Relaxed crystal structures

RuSb2 (Pnnm), relaxed in r2SCANh:
{"group": "Pnnm", "cell": {"a": 5.953, "b": 6.692, "c": 3.198}, "sites": [["Ru", "2a", 0, 0, 0], ["Sb", "4g", 0.1824, 0.3592, 0]]}
